Relaxed structures from a DFT study of the bcc Mo(110) / 9 atomic planes of O-terminated monoclinic MoO2(010) / bcc Mo(110) junction

They can include metastable forms and reference structures, such as a clean host or a free molecule. Learned potentials proposed many of the starting structures, and made any amorphous part.

The stack (Mo138O36), relaxed in r2SCAN under constraints:
174
Lattice="5.497 0 0 -2.8518 15.0243 0 0 0 41" pbc="T T F"
Mo 1.824 1.252 6.5
Mo 4.572 1.252 6.5
Mo -0.026 3.756 6.5
Mo 2.723 3.756 6.5
Mo 0.873 6.26 6.5
Mo 3.622 6.26 6.5
Mo -0.976 8.764 6.5
Mo 1.772 8.764 6.5
Mo -0.077 11.268 6.5
Mo 2.671 11.268 6.5
Mo -1.927 13.772 6.5
Mo 0.822 13.772 6.5
Mo 0 0 8.747
Mo 2.749 0 8.747
Mo 0.899 2.504 8.747
Mo 3.647 2.504 8.747
Mo -0.951 5.008 8.747
Mo 1.798 5.008 8.747
Mo -0.052 7.512 8.747
Mo 2.697 7.512 8.747
Mo -1.901 10.016 8.747
Mo 0.847 10.016 8.747
Mo -1.002 12.52 8.747
Mo 1.746 12.52 8.747
Mo 4.577 1.241 10.973
Mo 1.837 1.261 10.996
Mo -0.028 3.749 10.982
Mo 2.732 3.757 10.98
Mo 0.882 6.264 10.99
Mo 3.619 6.26 10.982
Mo -0.985 8.759 10.996
Mo 1.766 8.769 10.992
Mo -0.091 11.266 11
Mo 2.666 11.275 10.992
Mo -1.92 13.781 10.99
Mo 0.813 13.768 10.994
Mo 5.492 0.004 13.234
Mo 0.907 2.484 13.206
Mo -0.939 5.006 13.204
Mo 1.778 4.997 13.224
Mo -0.099 7.516 13.229
Mo 0.836 10.026 13.218
Mo 1.754 12.533 13.23
Mo -0.082 15.002 13.249
Mo 3.675 2.5 13.25
Mo 2.673 7.477 13.257
Mo 3.564 9.985 13.266
Mo -1.025 12.493 13.26
Mo 2.827 3.802 15.343
Mo 0.689 6.145 15.447
Mo 1.644 8.697 15.438
Mo -0.141 11.237 15.425
Mo 1.893 1.283 15.47
Mo 0 3.594 15.539
Mo -1 8.766 15.496
Mo -1.936 13.826 15.46
Mo 4.528 1.118 15.627
Mo 3.554 6.241 15.554
Mo 2.507 11.218 15.56
Mo 0.716 13.641 15.608
O 0.632 0.403 16.764
O 1.661 2.961 16.777
O 2.213 12.999 16.768
O 3.048 7.946 16.858
O -1.394 10.494 16.889
O 1.656 5.7 17.136
Mo 3.541 2.505 17.653
Mo 1.154 7.553 17.824
Mo -1.658 12.456 17.785
Mo -0.451 14.776 17.804
Mo -0.142 4.7 17.852
Mo 2.426 9.68 17.968
O -0.475 6.619 18.68
O 3.675 4.3 18.756
O 2.272 1.483 18.876
O 0.776 9.261 18.856
O 2.246 11.465 18.884
O -1.95 14.093 18.929
O 4.921 1.731 19.036
O -0.538 11.682 19.146
O 0.851 14.076 19.152
O 1.015 4.109 19.314
O 2.218 6.795 19.34
O 3.726 9.075 19.332
Mo 1.017 2.188 20.147
Mo 5.166 0.074 20.19
Mo 3.925 7.168 20.196
Mo 1.02 12.213 20.2
Mo 2.597 5.043 20.278
Mo -0.283 10.078 20.329
O 2.636 3.162 21.139
O 1.294 0.528 21.199
O 4.298 5.489 21.191
O -0.052 8.18 21.198
O 2.46 13.217 21.174
O 1.35 10.543 21.285
O 3.975 0.656 21.643
O -0.147 13.039 21.648
O 0.01 2.961 21.654
O 2.887 8.025 21.704
O -1.492 10.716 21.726
O 1.457 5.693 21.763
Mo 3.85 2.501 22.617
Mo 1.231 7.546 22.603
Mo -1.789 12.585 22.586
Mo -0.163 4.668 22.701
Mo 2.464 9.74 22.672
Mo -0.515 14.75 22.651
O 1.975 1.725 23.471
O -2.477 14.346 23.546
O 3.465 4.392 23.581
O -0.479 6.692 23.579
O 1.864 11.753 23.581
O 0.603 9.325 23.654
Mo 0.263 1.087 24.771
Mo 1.877 3.589 24.769
Mo 3.212 0.978 24.928
Mo 0.289 11.001 24.941
Mo 1.364 13.46 24.886
Mo 4.802 3.468 24.963
Mo 0.959 5.991 24.981
Mo 3.604 6.007 25.026
Mo -0.816 8.422 24.988
Mo 3.201 11.066 25.01
Mo -1.255 13.575 25.04
Mo 2.058 8.561 25.056
Mo 1.153 2.244 27.21
Mo 3.897 2.226 27.235
Mo 0.144 7.281 27.229
Mo 1.113 9.793 27.213
Mo 2.062 12.306 27.198
Mo -2.578 14.806 27.203
Mo 2 4.712 27.276
Mo -0.745 4.791 27.292
Mo 2.871 7.231 27.264
Mo -1.638 9.754 27.262
Mo -0.681 12.258 27.293
Mo 0.154 14.745 27.333
Mo 2.068 0.989 29.51
Mo 4.835 0.992 29.493
Mo 0.213 3.487 29.5
Mo 2.969 3.491 29.51
Mo 1.111 5.994 29.51
Mo 3.864 6.002 29.494
Mo -0.733 8.505 29.487
Mo 2.005 8.495 29.5
Mo 0.187 11.015 29.494
Mo 2.921 11.002 29.49
Mo -1.685 13.503 29.499
Mo 1.094 13.514 29.503
Mo 1.144 2.247 31.739
Mo 3.892 2.247 31.739
Mo -0.706 4.751 31.739
Mo 2.043 4.751 31.739
Mo 0.193 7.255 31.739
Mo 2.941 7.255 31.739
Mo -1.657 9.759 31.739
Mo 1.092 9.759 31.739
Mo -0.758 12.263 31.739
Mo 1.991 12.263 31.739
Mo -2.607 14.767 31.739
Mo 0.141 14.767 31.739
Mo 2.068 0.995 33.986
Mo 4.817 0.995 33.986
Mo 0.219 3.499 33.986
Mo 2.967 3.499 33.986
Mo 1.118 6.003 33.986
Mo 3.866 6.003 33.986
Mo -0.732 8.507 33.986
Mo 2.017 8.507 33.986
Mo 0.167 11.011 33.986
Mo 2.916 11.011 33.986
Mo -1.682 13.515 33.986
Mo 1.066 13.515 33.986

The stack (Mo138O36), relaxed in r2SCAN under constraints:
174
Lattice="5.497 0 0 -2.8518 15.0243 0 0 0 41" pbc="T T F"
Mo 1.824 1.252 6.5
Mo 4.572 1.252 6.5
Mo -0.026 3.756 6.5
Mo 2.723 3.756 6.5
Mo 0.873 6.26 6.5
Mo 3.622 6.26 6.5
Mo -0.976 8.764 6.5
Mo 1.772 8.764 6.5
Mo -0.077 11.268 6.5
Mo 2.671 11.268 6.5
Mo -1.927 13.772 6.5
Mo 0.822 13.772 6.5
Mo 0 0 8.747
Mo 2.749 0 8.747
Mo 0.899 2.504 8.747
Mo 3.647 2.504 8.747
Mo -0.951 5.008 8.747
Mo 1.798 5.008 8.747
Mo -0.052 7.512 8.747
Mo 2.697 7.512 8.747
Mo -1.901 10.016 8.747
Mo 0.847 10.016 8.747
Mo -1.002 12.52 8.747
Mo 1.746 12.52 8.747
Mo 4.579 1.239 10.977
Mo 1.838 1.258 10.998
Mo -0.025 3.749 10.98
Mo 2.733 3.755 10.976
Mo 0.879 6.264 10.983
Mo 3.617 6.262 10.979
Mo -0.982 8.762 10.995
Mo 1.764 8.768 10.997
Mo -0.09 11.266 11.004
Mo 2.667 11.274 10.997
Mo -1.92 13.779 10.992
Mo 0.815 13.767 10.997
Mo 5.494 0.005 13.241
Mo 0.914 2.486 13.21
Mo -0.932 4.997 13.188
Mo 1.78 4.998 13.22
Mo -0.102 7.515 13.229
Mo 2.671 7.484 13.238
Mo 0.828 10.028 13.226
Mo 1.755 12.534 13.238
Mo 3.681 2.5 13.251
Mo 3.561 9.987 13.274
Mo -1.025 12.495 13.268
Mo -0.081 15 13.252
Mo 2.845 3.82 15.342
Mo 0.693 6.133 15.424
Mo 1.639 8.687 15.439
Mo -0.144 11.235 15.441
Mo 1.903 1.277 15.47
Mo 3.59 6.252 15.512
Mo -1.015 8.77 15.519
Mo -1.933 13.826 15.468
Mo 4.531 1.119 15.631
Mo 0.015 3.579 15.553
Mo 2.504 11.214 15.574
Mo 0.72 13.644 15.619
O 0.632 0.409 16.77
O 1.674 2.956 16.751
O 2.224 12.996 16.777
O 2.978 7.91 16.875
O -1.402 10.493 16.91
O 1.372 5.716 17.237
Mo 3.493 2.511 17.674
Mo 1.028 7.602 17.814
Mo -1.639 12.465 17.799
Mo -0.458 14.797 17.816
Mo -0.366 4.729 17.851
Mo 2.396 9.682 17.96
O -0.63 6.689 18.691
O 3.458 4.33 18.76
O 0.724 9.319 18.83
O 2.195 1.508 18.895
O 2.266 11.485 18.883
O -1.943 14.103 18.945
O 4.843 1.726 19.041
O -0.515 11.714 19.171
O 0.862 14.092 19.15
O 0.802 4.113 19.296
O 2.053 6.857 19.363
O 3.669 9.122 19.374
Mo 5.156 0.067 20.189
Mo 0.91 2.207 20.152
Mo 3.772 7.21 20.208
Mo 1.07 12.212 20.205
Mo 2.376 5.092 20.28
Mo -0.289 10.101 20.355
O 2.456 3.184 21.134
O 4.074 5.496 21.174
O -0.144 8.203 21.178
O 2.493 13.243 21.221
O 1.239 0.57 21.252
O 1.39 10.548 21.279
O 3.932 0.691 21.622
O -0.08 13.102 21.613
O -0.158 2.991 21.671
O 2.759 7.992 21.739
O 1.217 5.667 21.756
O -1.452 10.772 21.767
Mo 3.673 2.546 22.564
Mo -1.678 12.628 22.601
Mo -0.463 14.813 22.596
Mo -0.468 4.692 22.721
Mo 1.065 7.521 22.664
Mo 2.487 9.709 22.725
O 3.04 4.338 23.52
O -0.796 6.719 23.483
O 1.797 1.772 23.573
O 0.65 9.414 23.632
O 2.138 11.748 23.619
O -2.306 14.372 23.662
Mo 2.95 6.103 24.778
Mo -0.91 8.59 24.815
Mo 0.234 1.009 24.938
Mo 1.337 3.458 24.877
Mo 3.141 1.05 24.977
Mo 4.228 3.571 25.032
Mo 0.418 5.997 24.974
Mo 2.022 8.489 24.994
Mo -1.89 11.033 24.989
Mo 1.785 13.454 25.003
Mo 0.735 11.028 25.057
Mo -0.835 13.6 25.052
Mo 1.993 2.312 27.2
Mo 2.83 4.818 27.205
Mo 3.733 7.27 27.248
Mo 2.729 12.317 27.236
Mo -1.805 14.826 27.214
Mo 4.738 2.261 27.302
Mo 0.071 4.745 27.34
Mo 0.973 7.271 27.262
Mo -0.945 9.753 27.281
Mo 1.819 9.829 27.302
Mo -0.043 12.276 27.273
Mo 0.939 14.792 27.273
Mo 0.113 1.027 29.502
Mo 2.846 1.013 29.498
Mo 1.017 3.524 29.51
Mo 3.734 3.515 29.507
Mo -0.859 6.023 29.525
Mo 1.904 6.025 29.507
Mo 0.044 8.53 29.52
Mo 2.787 8.524 29.516
Mo -1.817 11.033 29.521
Mo 0.936 11.039 29.506
Mo -0.92 13.533 29.509
Mo 1.84 13.544 29.496
Mo 1.916 2.275 31.749
Mo 4.664 2.275 31.749
Mo 0.066 4.779 31.749
Mo 2.815 4.779 31.749
Mo 0.965 7.283 31.749
Mo 3.714 7.283 31.749
Mo -0.884 9.787 31.749
Mo 1.864 9.787 31.749
Mo 0.015 12.291 31.749
Mo 2.763 12.291 31.749
Mo -1.835 14.795 31.749
Mo 0.914 14.795 31.749
Mo 0.092 1.023 33.996
Mo 2.841 1.023 33.996
Mo 0.991 3.527 33.996
Mo 3.74 3.527 33.996
Mo -0.858 6.031 33.996
Mo 1.89 6.031 33.996
Mo 0.041 8.535 33.996
Mo 2.789 8.535 33.996
Mo -1.809 11.039 33.996
Mo 0.939 11.039 33.996
Mo -0.91 13.543 33.996
Mo 1.838 13.543 33.996

The stack (Mo138O36), relaxed in r2SCAN under constraints:
174
Lattice="5.497 0 0 -2.8518 15.0243 0 0 0 41" pbc="T T F"
Mo 1.824 1.252 6.5
Mo 4.572 1.252 6.5
Mo -0.026 3.756 6.5
Mo 2.723 3.756 6.5
Mo 0.873 6.26 6.5
Mo 3.622 6.26 6.5
Mo -0.976 8.764 6.5
Mo 1.772 8.764 6.5
Mo -0.077 11.268 6.5
Mo 2.671 11.268 6.5
Mo -1.927 13.772 6.5
Mo 0.822 13.772 6.5
Mo 0 0 8.747
Mo 2.749 0 8.747
Mo 0.899 2.504 8.747
Mo 3.647 2.504 8.747
Mo -0.951 5.008 8.747
Mo 1.798 5.008 8.747
Mo -0.052 7.512 8.747
Mo 2.697 7.512 8.747
Mo -1.901 10.016 8.747
Mo 0.847 10.016 8.747
Mo -1.002 12.52 8.747
Mo 1.746 12.52 8.747
Mo 4.58 1.241 10.976
Mo 1.84 1.26 10.998
Mo -0.024 3.749 10.982
Mo 2.735 3.757 10.978
Mo 0.88 6.264 10.986
Mo 3.617 6.261 10.98
Mo -0.986 8.76 10.995
Mo 1.762 8.768 10.996
Mo -0.092 11.266 11.003
Mo 2.665 11.274 10.996
Mo -1.92 13.779 10.992
Mo 0.815 13.768 10.996
Mo 0.002 0.006 13.239
Mo 0.919 2.487 13.211
Mo -0.931 4.999 13.193
Mo 1.782 4.998 13.223
Mo -0.108 7.514 13.229
Mo 2.668 7.483 13.246
Mo 0.82 10.026 13.224
Mo 1.75 12.533 13.235
Mo 3.688 2.502 13.252
Mo 3.555 9.986 13.273
Mo -1.026 12.494 13.266
Mo -0.076 15.002 13.25
Mo 2.857 3.817 15.345
Mo 0.688 6.135 15.43
Mo 1.618 8.688 15.439
Mo -0.16 11.235 15.446
Mo 1.922 1.279 15.473
Mo 3.574 6.255 15.525
Mo -1.034 8.772 15.523
Mo -1.929 13.827 15.461
Mo 4.552 1.121 15.629
Mo 0.032 3.584 15.557
Mo 2.489 11.211 15.561
Mo 0.722 13.643 15.611
O 0.655 0.405 16.768
O 1.705 2.952 16.765
O 2.221 13 16.766
O 2.957 7.931 16.88
O -1.439 10.491 16.907
O 1.427 5.724 17.222
Mo 3.551 2.511 17.67
Mo 1.01 7.598 17.82
Mo -1.655 12.462 17.789
Mo -0.427 14.785 17.803
Mo -0.3 4.72 17.875
Mo 2.342 9.691 17.963
O -0.644 6.664 18.696
O 3.525 4.312 18.778
O 0.668 9.313 18.836
O 2.279 1.493 18.888
O 2.22 11.485 18.875
O -1.916 14.101 18.931
O 4.931 1.723 19.061
O -0.561 11.713 19.166
O 0.883 14.092 19.174
O 0.883 4.095 19.293
O 2.032 6.835 19.368
O 3.605 9.103 19.361
Mo 5.223 0.061 20.214
Mo 1.021 2.176 20.154
Mo 3.742 7.201 20.206
Mo 1.02 12.226 20.208
Mo 2.437 5.07 20.278
Mo -0.385 10.107 20.347
O 1.359 0.539 21.239
O 2.575 3.182 21.172
O 4.1 5.507 21.213
O -0.223 8.182 21.165
O 2.496 13.227 21.19
O 1.289 10.536 21.251
O -0.11 13.034 21.641
O 4.055 0.716 21.661
O 0.004 3.024 21.652
O 1.258 5.668 21.755
O 2.672 7.995 21.764
O -1.574 10.705 21.759
Mo 3.864 2.568 22.571
Mo 0.976 7.547 22.618
Mo -0.362 14.744 22.649
Mo -0.329 4.733 22.672
Mo 2.27 9.71 22.745
Mo -1.741 12.559 22.651
O 0.288 9.341 23.542
O 1.922 11.752 23.513
O 2.167 1.734 23.591
O 3.286 4.343 23.648
O -0.908 6.735 23.569
O -2.171 14.424 23.627
Mo 0.16 11.116 24.783
Mo 1.77 13.615 24.817
Mo 2.978 6.008 24.939
Mo -1.424 8.451 24.894
Mo 0.795 1.016 25.049
Mo 3.646 1.018 24.954
Mo 1.856 3.434 24.984
Mo 0.388 6.061 25.022
Mo 3.136 11 24.987
Mo -0.788 13.506 24.969
Mo 4.731 3.569 25.051
Mo 1.465 8.578 25.065
Mo 2.813 2.29 27.233
Mo 3.78 4.8 27.219
Mo -0.765 7.313 27.211
Mo 0.069 9.821 27.215
Mo 0.97 12.276 27.239
Mo 0.04 2.248 27.269
Mo 1.031 4.762 27.278
Mo 1.986 7.261 27.317
Mo -1.782 12.277 27.259
Mo -0.94 14.829 27.294
Mo 1.795 14.755 27.279
Mo 2.81 9.746 27.354
Mo 1.027 1.013 29.503
Mo 3.77 1.01 29.52
Mo 1.93 3.517 29.498
Mo 4.668 3.507 29.511
Mo 0.087 6.011 29.503
Mo 2.852 6.024 29.508
Mo 0.975 8.515 29.513
Mo 3.757 8.524 29.519
Mo -0.854 11.027 29.51
Mo 1.879 11.027 29.527
Mo 0.028 13.526 29.514
Mo 2.781 13.532 29.521
Mo 0.107 2.267 31.752
Mo 2.856 2.267 31.752
Mo 1.006 4.771 31.752
Mo 3.755 4.771 31.752
Mo -0.843 7.275 31.752
Mo 1.905 7.275 31.752
Mo 0.055 9.779 31.752
Mo 2.804 9.779 31.752
Mo -1.794 12.283 31.752
Mo 0.954 12.283 31.752
Mo -0.895 14.787 31.752
Mo 1.853 14.787 31.752
Mo 1.032 1.015 33.999
Mo 3.78 1.015 33.999
Mo 1.931 3.519 33.999
Mo 4.679 3.519 33.999
Mo 0.081 6.023 33.999
Mo 2.83 6.023 33.999
Mo 0.98 8.527 33.999
Mo 3.729 8.527 33.999
Mo -0.869 11.031 33.999
Mo 1.879 11.031 33.999
Mo 0.03 13.535 33.999
Mo 2.778 13.535 33.999

The stack (Mo137O36), relaxed in r2SCAN under constraints:
173
Lattice="5.497 0 0 -2.8518 15.0243 0 0 0 41" pbc="T T F"
Mo 1.824 1.252 6.5
Mo 4.572 1.252 6.5
Mo -0.026 3.756 6.5
Mo 2.723 3.756 6.5
Mo 0.873 6.26 6.5
Mo 3.622 6.26 6.5
Mo -0.976 8.764 6.5
Mo 1.772 8.764 6.5
Mo -0.077 11.268 6.5
Mo 2.671 11.268 6.5
Mo -1.927 13.772 6.5
Mo 0.822 13.772 6.5
Mo 0 0 8.747
Mo 2.749 0 8.747
Mo 0.899 2.504 8.747
Mo 3.647 2.504 8.747
Mo -0.951 5.008 8.747
Mo 1.798 5.008 8.747
Mo -0.052 7.512 8.747
Mo 2.697 7.512 8.747
Mo -1.901 10.016 8.747
Mo 0.847 10.016 8.747
Mo -1.002 12.52 8.747
Mo 1.746 12.52 8.747
Mo 4.579 1.247 10.996
Mo 1.839 1.255 11.003
Mo -0.016 3.752 10.997
Mo 2.731 3.76 10.996
Mo 0.866 6.255 10.985
Mo 3.627 6.258 10.979
Mo -0.988 8.763 10.976
Mo 1.771 8.771 10.98
Mo -0.093 11.261 10.996
Mo 2.663 11.28 10.974
Mo -1.92 13.777 10.995
Mo 0.815 13.766 10.991
Mo 0.924 2.495 13.227
Mo -0.922 5.037 13.248
Mo 1.855 5.005 13.229
Mo -0.035 7.52 13.221
Mo 2.678 7.519 13.191
Mo 0.828 10.034 13.206
Mo 3.556 10.018 13.247
Mo -1.029 12.545 13.247
Mo 1.745 12.517 13.236
Mo 2.641 15.014 13.236
Mo 2.772 0.028 13.266
Mo 3.689 2.535 13.276
Mo -1.109 8.704 15.338
Mo 1.904 1.286 15.447
Mo 0.131 3.828 15.446
Mo 1.06 6.38 15.427
Mo 2.782 3.746 15.528
Mo 3.674 6.265 15.528
Mo 1.713 8.935 15.547
Mo -0.172 11.245 15.465
Mo 0.824 13.724 15.46
Mo 4.747 1.31 15.576
Mo 2.691 11.402 15.618
Mo -1.831 13.905 15.607
O 0.046 9.573 16.756
O 1.093 12.12 16.762
O 2.17 14.544 16.772
O 3.177 2.039 16.913
O 4.285 4.579 16.884
O 0.308 6.784 17.213
Mo -1.806 10.011 17.648
Mo 3.399 0.069 17.786
Mo 0.727 4.913 17.83
Mo -0.683 12.765 17.784
Mo 2.039 7.795 17.855
Mo 4.895 2.823 17.986
O 2.375 5.857 18.699
O 3.708 8.209 18.758
O 5.023 1.037 18.909
O 1.063 3.213 18.876
O -0.554 11.041 18.882
O 0.791 13.453 18.933
O 2.294 10.79 19.003
O -2.006 13.454 19.13
O 2.3 0.821 19.18
O 0.849 8.422 19.262
O 3.617 3.429 19.357
O -0.305 5.686 19.363
Mo 0.724 10.336 20.122
Mo 0.738 0.269 20.223
Mo 3.484 5.32 20.207
Mo 2.03 12.438 20.162
Mo -0.702 7.456 20.259
Mo 2.141 2.412 20.388
O 1.945 4.356 21.169
O 3.142 7.023 21.206
O -0.83 9.341 21.153
O 1.878 14.294 21.203
O 0.5 1.919 21.34
O 0.472 11.936 21.284
O 1.746 9.491 21.591
O 3.218 11.775 21.564
O -0.985 14.361 21.575
O 3.361 1.913 21.723
O 0.491 6.892 21.719
O 4.564 4.52 21.77
Mo 3.359 9.974 22.52
Mo 0.734 5.001 22.631
Mo 0.626 14.866 22.593
Mo 2.06 7.808 22.65
Mo -0.691 12.715 22.672
Mo -0.509 2.822 22.784
O 2.611 5.862 23.547
O 4.918 0.846 23.627
O 1.442 3.35 23.578
O 3.927 8.23 23.635
O -0.466 10.796 23.597
O 2.213 0.807 23.868
Mo 3.124 4.163 24.902
Mo 4.235 6.577 24.922
Mo -1.993 11.592 24.912
Mo 1.901 14.062 24.889
Mo 3.611 1.631 24.996
Mo 1.307 6.509 24.997
Mo -0.144 9.125 24.969
Mo 2.478 9.054 25.015
Mo 0.855 11.636 24.997
Mo -0.954 14.194 24.978
Mo 0.257 3.915 25.09
Mo 0.805 0.402 27.204
Mo 2.485 5.34 27.21
Mo 3.431 7.842 27.183
Mo 0.695 7.883 27.241
Mo -1.092 10.363 27.184
Mo 1.669 10.413 27.218
Mo -0.145 12.884 27.162
Mo 2.63 12.915 27.227
Mo 3.591 0.358 27.257
Mo 1.659 2.848 27.252
Mo 4.381 2.876 27.322
Mo -0.275 5.371 27.279
Mo -0.137 1.611 29.495
Mo 2.602 1.623 29.494
Mo 0.753 4.123 29.485
Mo 3.483 4.126 29.501
Mo -1.108 6.621 29.476
Mo 1.646 6.639 29.468
Mo -0.199 9.136 29.456
Mo 2.565 9.143 29.467
Mo 0.721 11.636 29.459
Mo -2.016 11.654 29.45
Mo 1.619 14.132 29.464
Mo -1.125 14.156 29.464
Mo 0.785 0.369 31.715
Mo 3.534 0.369 31.715
Mo 1.684 2.873 31.715
Mo 4.432 2.873 31.715
Mo -0.166 5.378 31.715
Mo 2.583 5.378 31.715
Mo 0.733 7.882 31.715
Mo 3.482 7.882 31.715
Mo -1.116 10.386 31.715
Mo 1.632 10.386 31.715
Mo -0.217 12.89 31.715
Mo 2.531 12.89 31.715
Mo -0.14 1.621 33.962
Mo 2.609 1.621 33.962
Mo 0.759 4.126 33.962
Mo 3.508 4.126 33.962
Mo -1.09 6.63 33.962
Mo 1.658 6.63 33.962
Mo -0.191 9.134 33.962
Mo 2.557 9.134 33.962
Mo -2.041 11.638 33.962
Mo 0.708 11.638 33.962
Mo -1.142 14.142 33.962
Mo 1.607 14.142 33.962

The stack (Mo138O36, net moment 0.2 μB), relaxed in r2SCAN under constraints:
174
Lattice="5.497 0 0 -2.8518 15.0243 0 0 0 41" pbc="T T F"
Mo 1.824 1.252 6.5
Mo 4.572 1.252 6.5
Mo -0.026 3.756 6.5
Mo 2.723 3.756 6.5
Mo 0.873 6.26 6.5
Mo 3.622 6.26 6.5
Mo -0.976 8.764 6.5
Mo 1.772 8.764 6.5
Mo -0.077 11.268 6.5
Mo 2.671 11.268 6.5
Mo -1.927 13.772 6.5
Mo 0.822 13.772 6.5
Mo 0 0 8.747
Mo 2.749 0 8.747
Mo 0.899 2.504 8.747
Mo 3.647 2.504 8.747
Mo -0.951 5.008 8.747
Mo 1.798 5.008 8.747
Mo -0.052 7.512 8.747
Mo 2.697 7.512 8.747
Mo -1.901 10.016 8.747
Mo 0.847 10.016 8.747
Mo -1.002 12.52 8.747
Mo 1.746 12.52 8.747
Mo 4.579 1.239 10.977
Mo 1.838 1.259 10.998
Mo -0.026 3.749 10.98
Mo 2.734 3.756 10.976
Mo 0.879 6.264 10.983
Mo 3.617 6.262 10.979
Mo -0.982 8.762 10.994
Mo 1.765 8.768 10.996
Mo -0.09 11.266 11.003
Mo 2.667 11.274 10.996
Mo -1.92 13.779 10.992
Mo 0.815 13.768 10.997
Mo 5.494 0.006 13.241
Mo 0.913 2.487 13.209
Mo -0.932 4.997 13.187
Mo 1.78 4.998 13.22
Mo -0.102 7.516 13.227
Mo 2.671 7.483 13.237
Mo 0.828 10.029 13.225
Mo 1.755 12.534 13.237
Mo 3.682 2.5 13.25
Mo 3.561 9.987 13.273
Mo -1.024 12.495 13.268
Mo -0.08 15.001 13.252
Mo 2.844 3.82 15.342
Mo 0.693 6.134 15.422
Mo 1.641 8.686 15.439
Mo -0.143 11.237 15.439
Mo 1.903 1.278 15.469
Mo 3.592 6.252 15.511
Mo -1.013 8.771 15.518
Mo -1.932 13.826 15.468
Mo 4.531 1.119 15.631
Mo 0.014 3.578 15.554
Mo 2.505 11.215 15.575
Mo 0.722 13.645 15.619
O 0.631 0.41 16.769
O 1.672 2.956 16.752
O 2.224 12.998 16.777
O 2.983 7.913 16.873
O -1.397 10.489 16.907
O 1.377 5.717 17.231
Mo 3.491 2.509 17.673
Mo 1.033 7.601 17.813
Mo -1.637 12.459 17.793
Mo -0.462 14.797 17.815
Mo -0.366 4.734 17.852
Mo 2.396 9.684 17.959
O -0.62 6.685 18.683
O 3.464 4.32 18.761
O 0.726 9.315 18.829
O 2.199 1.509 18.897
O 2.277 11.485 18.88
O -1.939 14.094 18.942
O 4.847 1.73 19.041
O 0.859 14.096 19.14
O -0.509 11.713 19.17
O 0.801 4.116 19.29
O 2.065 6.856 19.357
O 3.669 9.126 19.369
Mo 5.151 0.056 20.187
Mo 0.913 2.219 20.151
Mo 3.784 7.223 20.206
Mo 1.076 12.223 20.201
Mo 2.368 5.086 20.281
Mo -0.292 10.095 20.355
O 2.458 3.183 21.137
O 4.065 5.502 21.179
O -0.14 8.202 21.182
O 2.501 13.241 21.228
O 1.224 0.578 21.257
O 1.383 10.554 21.282
O 3.923 0.697 21.619
O -0.079 13.111 21.61
O -0.16 3.001 21.671
O 2.757 7.995 21.739
O 1.206 5.668 21.758
O -1.456 10.771 21.768
Mo 3.674 2.547 22.563
Mo -1.674 12.63 22.599
Mo -0.466 14.818 22.592
Mo -0.472 4.698 22.72
Mo 1.068 7.521 22.663
Mo 2.484 9.71 22.723
O 3.037 4.338 23.522
O -0.797 6.723 23.487
O 1.796 1.774 23.575
O 0.648 9.412 23.632
O 2.141 11.748 23.621
O -2.306 14.37 23.662
Mo 2.945 6.1 24.778
Mo -0.912 8.588 24.816
Mo 0.233 1.007 24.938
Mo 1.336 3.454 24.879
Mo 3.142 1.047 24.975
Mo 4.228 3.571 25.032
Mo 0.416 5.997 24.977
Mo 2.022 8.49 24.994
Mo -1.888 11.033 24.991
Mo 1.786 13.452 25.003
Mo 0.735 11.027 25.057
Mo -0.833 13.6 25.051
Mo 1.993 2.312 27.2
Mo 2.829 4.819 27.205
Mo 3.733 7.27 27.249
Mo 2.729 12.317 27.236
Mo -1.805 14.826 27.214
Mo 4.738 2.26 27.301
Mo 0.069 4.743 27.341
Mo 0.973 7.271 27.262
Mo -0.944 9.753 27.283
Mo 1.819 9.829 27.302
Mo -0.042 12.276 27.273
Mo 0.939 14.792 27.274
Mo 0.114 1.027 29.502
Mo 2.846 1.013 29.498
Mo 1.017 3.524 29.511
Mo 3.733 3.514 29.507
Mo -0.859 6.023 29.525
Mo 1.904 6.024 29.507
Mo 0.045 8.53 29.521
Mo 2.787 8.524 29.517
Mo -1.816 11.033 29.521
Mo 0.937 11.039 29.506
Mo -0.92 13.533 29.509
Mo 1.841 13.544 29.496
Mo 1.916 2.275 31.749
Mo 4.664 2.275 31.749
Mo 0.066 4.779 31.749
Mo 2.815 4.779 31.749
Mo 0.965 7.283 31.749
Mo 3.714 7.283 31.749
Mo -0.884 9.787 31.749
Mo 1.864 9.787 31.749
Mo 0.015 12.291 31.749
Mo 2.763 12.291 31.749
Mo -1.835 14.795 31.749
Mo 0.914 14.795 31.749
Mo 0.092 1.023 33.996
Mo 2.841 1.023 33.996
Mo 0.991 3.527 33.996
Mo 3.74 3.527 33.996
Mo -0.858 6.031 33.996
Mo 1.89 6.031 33.996
Mo 0.041 8.535 33.996
Mo 2.789 8.535 33.996
Mo -1.809 11.039 33.996
Mo 0.939 11.039 33.996
Mo -0.91 13.543 33.996
Mo 1.838 13.543 33.996
